Relaxed surfaces of SrSnS3 (Pnma)

Miller indices refer to the conventional cell with roughly a = 8.3 Å, b = 3.9 Å, c = 14.2 Å. A slab's termination, or an adsorbate's site, needn't be the most stable one. Unless it was free, the lattice is the bulk crystal's, which may come from another functional.

A (010) slab (36 S, 12 Sn and 12 Sr atoms), relaxed in r2SCAN+rVV10 with the first 20 atoms held:
60
Lattice="8.2662 0 0 0 14.1276 0 0 0 25.086" pbc="T T F"
S 1.255 0.065 11.574
Sn 5.559 0.828 11.574
S 6.604 3.046 11.574
S 2.471 4.018 11.574
Sn 1.426 6.236 11.574
S 5.388 6.999 11.574
S 0.227 8.549 11.574
Sr 3.483 9.558 11.574
Sr 7.616 11.633 11.574
S 4.36 12.642 11.574
S 3.906 1.485 13.512
Sr 0.651 2.495 13.512
Sr 4.784 4.569 13.512
S 8.039 5.579 13.512
S 2.878 7.129 13.512
Sn 6.84 7.891 13.512
S 5.795 10.11 13.512
S 1.662 11.081 13.512
Sn 2.707 13.3 13.512
S 7.011 14.062 13.512
S 1.129 8.376 6.729
S 5.262 12.815 6.729
S 6.504 2.769 7.35
S 2.371 4.295 7.35
Sr 3.748 9.464 7.64
Sr 7.881 11.727 7.64
S 5.646 7.145 7.668
S 1.513 14.046 7.668
Sn 5.641 0.674 7.924
Sn 1.508 6.389 7.924
Sr 0.646 2.499 9.192
Sr 4.779 4.564 9.192
S 5.986 10.227 9.506
S 1.853 10.964 9.506
S 3.916 1.397 9.611
S 8.049 5.667 9.611
Sn 6.687 7.883 9.7
Sn 2.554 13.309 9.7
S 2.977 7.159 9.756
S 7.11 14.032 9.756
S 1.156 0.096 15.33
S 5.29 6.968 15.33
Sn 5.712 0.819 15.386
Sn 1.579 6.245 15.386
S 0.217 8.461 15.475
S 4.35 12.731 15.475
S 6.413 3.163 15.58
S 2.28 3.9 15.58
Sr 3.487 9.563 15.894
Sr 7.62 11.628 15.894
Sn 6.758 7.738 17.162
Sn 2.625 13.453 17.162
S 6.753 0.081 17.418
Sr 0.385 2.4 17.446
Sr 4.518 4.663 17.446
S 2.62 6.983 17.418
S 5.895 9.832 17.736
S 1.762 11.359 17.736
S 3.004 1.312 18.357
S 7.137 5.751 18.357

A (010) slab (60 S, 20 Sn and 20 Sr atoms), relaxed in r2SCAN+rVV10 with the first 40 atoms held:
100
Lattice="8.2662 0 0 0 14.1276 0 0 0 32.8349" pbc="T T F"
S 3.906 1.485 13.512
Sr 0.651 2.495 13.512
Sr 4.784 4.569 13.512
S 8.039 5.579 13.512
S 2.878 7.129 13.512
Sn 6.84 7.891 13.512
S 5.795 10.11 13.512
S 1.662 11.081 13.512
Sn 2.707 13.3 13.512
S 7.011 14.062 13.512
S 1.255 0.065 15.449
Sn 5.559 0.828 15.449
S 6.604 3.046 15.449
S 2.471 4.018 15.449
Sn 1.426 6.236 15.449
S 5.388 6.999 15.449
S 0.227 8.549 15.449
Sr 3.483 9.558 15.449
Sr 7.616 11.633 15.449
S 4.36 12.642 15.449
S 3.906 1.485 17.386
Sr 0.651 2.495 17.386
Sr 4.784 4.569 17.386
S 8.039 5.579 17.386
S 2.878 7.129 17.386
Sn 6.84 7.891 17.386
S 5.795 10.11 17.386
S 1.662 11.081 17.386
Sn 2.707 13.3 17.386
S 7.011 14.062 17.386
S 1.255 0.065 19.323
Sn 5.559 0.828 19.323
S 6.604 3.046 19.323
S 2.471 4.018 19.323
Sn 1.426 6.236 19.323
S 5.388 6.999 19.323
S 0.227 8.549 19.323
Sr 3.483 9.558 19.323
Sr 7.616 11.633 19.323
S 4.36 12.642 19.323
S 1.088 8.516 6.806
S 5.221 12.676 6.806
S 6.417 2.662 7.275
S 2.284 4.402 7.275
S 5.586 7.182 7.69
Sr 3.76 9.604 7.654
Sr 7.893 11.587 7.654
S 1.453 14.01 7.69
Sn 5.597 0.578 7.957
Sn 1.464 6.486 7.957
Sr 0.575 2.526 9.097
Sr 4.708 4.538 9.097
S 3.884 1.383 9.616
S 8.017 5.681 9.616
S 5.962 10.21 9.579
S 1.829 10.981 9.579
Sn 6.622 7.849 9.75
Sn 2.489 13.342 9.75
S 2.957 7.19 9.786
S 7.09 14.001 9.786
S 6.587 3.079 11.431
S 2.454 3.985 11.431
Sn 5.579 0.863 11.61
Sn 1.445 6.201 11.61
S 0.189 8.524 11.555
Sr 3.518 9.603 11.602
Sr 7.651 11.588 11.602
S 4.323 12.668 11.555
S 1.193 0.057 11.668
S 5.326 7.007 11.668
Sr 0.615 2.539 21.233
Sr 4.748 4.524 21.233
S 2.94 7.121 21.167
Sn 6.821 7.927 21.225
Sn 2.688 13.265 21.225
S 7.073 14.071 21.167
S 3.944 1.46 21.28
S 8.077 5.604 21.28
S 5.812 10.143 21.404
S 1.679 11.049 21.404
S 1.176 0.126 23.048
S 5.309 6.937 23.048
Sn 5.777 0.785 23.085
Sn 1.644 6.278 23.085
S 0.249 8.447 23.219
S 4.382 12.745 23.219
S 6.438 3.146 23.255
S 2.304 3.918 23.255
Sr 3.558 9.59 23.738
Sr 7.691 11.602 23.738
Sn 6.802 7.641 24.878
Sn 2.669 13.55 24.878
S 6.813 0.118 25.145
S 2.68 6.946 25.145
Sr 0.374 2.541 25.18
Sr 4.507 4.523 25.18
S 5.982 9.726 25.56
S 1.849 11.465 25.56
S 3.045 1.452 26.029
S 7.178 5.612 26.029
